Monoclinic TiMnAu4 from first principles

TiMnAu4 was derived from HfMnAu4 (C2/m; itself a constructed crystal) by replacing Hf by Ti.

r2SCAN: meta-GGA DFT (our DFT code), gave the structure
HSE06: hybrid DFT (our DFT code), relaxed for itself
PBEsol: plane-wave DFT (our DFT code), relaxed for itself
PBEsol+SOC: plane-wave DFT (VASP), at the r2SCAN geometry

Computing times, on virtual CPUs of a shared AMD EPYC server
Method | k-points | One run
r2SCAN (our DFT code) | 11×11×6 | 2.3 min on 2 CPUs
PBEsol (our DFT code) | 11×11×6 | 2.1 min on 1 CPU
PBEsol+SOC (VASP) | 11×11×6 | not given
HSE06 (our DFT code) | 9×9×5 | 64 s on 12 CPUs
PBEsol+DMFT (w2dynamics) | 10×10×6 | not given
One run is the wall time to compute the 6-atom cell from scratch, at fixed geometry with those k-points, plus any analysis of its bands, orbitals and charges, which differs between methods. DMFT's k-points and times are for primitive cells, which can have fewer atoms, and one run covers its bands and all the iterations of its loop.

The formation energy's elemental references include antiferromagnetic fcc Mn. HSE06 tends to make a metal's bands too wide and its moments too large, so a GGA is often nearer to measurement. The density of states is a broadened average over interpolated bands, and can be 20% or more from the value at the Fermi level itself. Bulk TiMnAu4 was computed with parallel spins. At its relaxed geometry under PBEsol, the lower of two antiparallel starts ends about 15 meV per magnetic atom higher, and no other order was tried.

The crystal is monoclinic (C2/m). Its primitive cell in POSCAR format:
TiMnAu4
1.0
-1.6971 4.6363 0.0401
1.6971 4.6363 0.0401
0 -2.491 -6.4591
Mn Ti Au
1 1 4
Direct
0 0 0.5
0 0 0
0.3379 0.3379 0.1647
0.6621 0.6621 0.8353
0.3381 0.3381 0.6723
0.6619 0.6619 0.3277

Property | r2SCAN | HSE06 | PBEsol | PBEsol+SOC
Formation energy (eV/atom) | −0.392 | −0.393 | −0.262 | n/a
Spin moment per atom (μB) | 0.75 | 0.79 | 0.71 | 0.72
Volume per atom (Å³) | 16.88 | 17.01 | 16.30 | n/a
Bulk modulus (GPa) | n/a | 141 | 160 | n/a
Density of states at E_F (states/eV per atom) | 0.39 | 0.28 | 0.51 | 0.49
Shear modulus (GPa) | n/a | n/a | 44 | n/a

It has no band gap in r2SCAN. It has none in HSE06 either. The machine-learned potential SevenNet-l3i5 disagrees on the shear modulus, giving 21 GPa. Dynamical mean-field theory (PBEsol+DMFT in w2dynamics; U = 6 eV and J = 0.76 eV on Mn d; U = 3.7 eV and J = 0.57 eV on Ti d) describes the paramagnet at 600 K. Such results depend on U and J. The paramagnet is a bad metal, in which d electrons of Mn scatter too strongly to form quasiparticles, so it has no mass enhancement. It has unscreened d moments of up to 3.9 μB.

At 0 K, r2SCAN finds no imaginary vibration at the zone centre.